Relaxed structures from a DFT study of gaseous Mo(MeCp)(CO)2(NO); name: dicarbonyl(methylcyclopentadienyl)(nitrosyl)molybdenum

They can include metastable forms and fragments. An ion may have rearranged or come apart. Learned potentials proposed many of the starting structures.

The neutral form of Mo(MeCp)(CO)2(NO) (8 C, 7 H, 1 Mo, 1 N and 3 O atoms, singlet), relaxed in ωB97X-D3(BJ):
20
pbc="F F F"
Mo -0.804 -0.531 0.464
C 0.326 0.054 -1.512
C 1.036 0.675 -0.443
C 1.268 2.149 -0.27
C 1.548 -0.361 0.391
C 1.168 -1.62 -0.17
C 0.411 -1.368 -1.344
H -0.16 0.577 -2.336
H 2.188 2.45 -0.797
H 1.384 2.412 0.791
H 0.436 2.736 -0.683
H 2.147 -0.212 1.289
H 1.415 -2.601 0.235
H -0.005 -2.119 -2.014
C -2.56 -0.975 -0.367
O -3.553 -1.254 -0.867
C -1.571 1.173 1.152
O -1.968 2.172 1.551
N -1.235 -1.39 1.974
O -1.47 -1.968 2.957

The cation of Mo(MeCp)(CO)2(NO) (8 C, 7 H, 1 Mo, 1 N and 3 O atoms, charge +1, doublet), relaxed in ωB97X-D3(BJ):
20
pbc="F F F"
Mo 0.521 -0.848 -0.266
C -1.296 0.003 0.876
C -0.532 1.116 0.411
C 0.108 2.175 1.258
C -0.54 1.06 -1.016
C -1.345 -0.054 -1.427
C -1.811 -0.707 -0.259
H -1.494 -0.231 1.923
H -0.614 2.989 1.425
H 0.992 2.605 0.765
H 0.404 1.781 2.24
H -0.056 1.78 -1.677
H -1.571 -0.338 -2.455
H -2.461 -1.583 -0.228
C 1.563 -1.312 -2.044
O 2.121 -1.525 -2.999
C 0.52 -2.767 0.615
O 0.506 -3.777 1.115
N 2.043 -0.387 0.584
O 2.943 0.021 1.16

The anion of Mo(MeCp)(CO)2(NO) (8 C, 7 H, 1 Mo, 1 N and 3 O atoms, charge -1, doublet), relaxed in ωB97X-D3(BJ):
20
pbc="F F F"
Mo -0.818 -0.367 0.54
C 0.258 -0.112 -1.574
C 1.098 0.491 -0.592
C 1.494 1.942 -0.536
C 1.574 -0.545 0.265
C 1.011 -1.78 -0.169
C 0.183 -1.51 -1.293
H -0.25 0.412 -2.384
H 2.383 2.136 -1.163
H 1.729 2.244 0.496
H 0.675 2.585 -0.891
H 2.234 -0.404 1.121
H 1.151 -2.751 0.305
H -0.394 -2.245 -1.855
C -2.668 -0.723 0.11
O -3.79 -0.902 -0.172
C -1.577 1.361 0.933
O -2.044 2.419 1.123
N -0.914 -1.02 2.315
O -1.333 -1.23 3.419
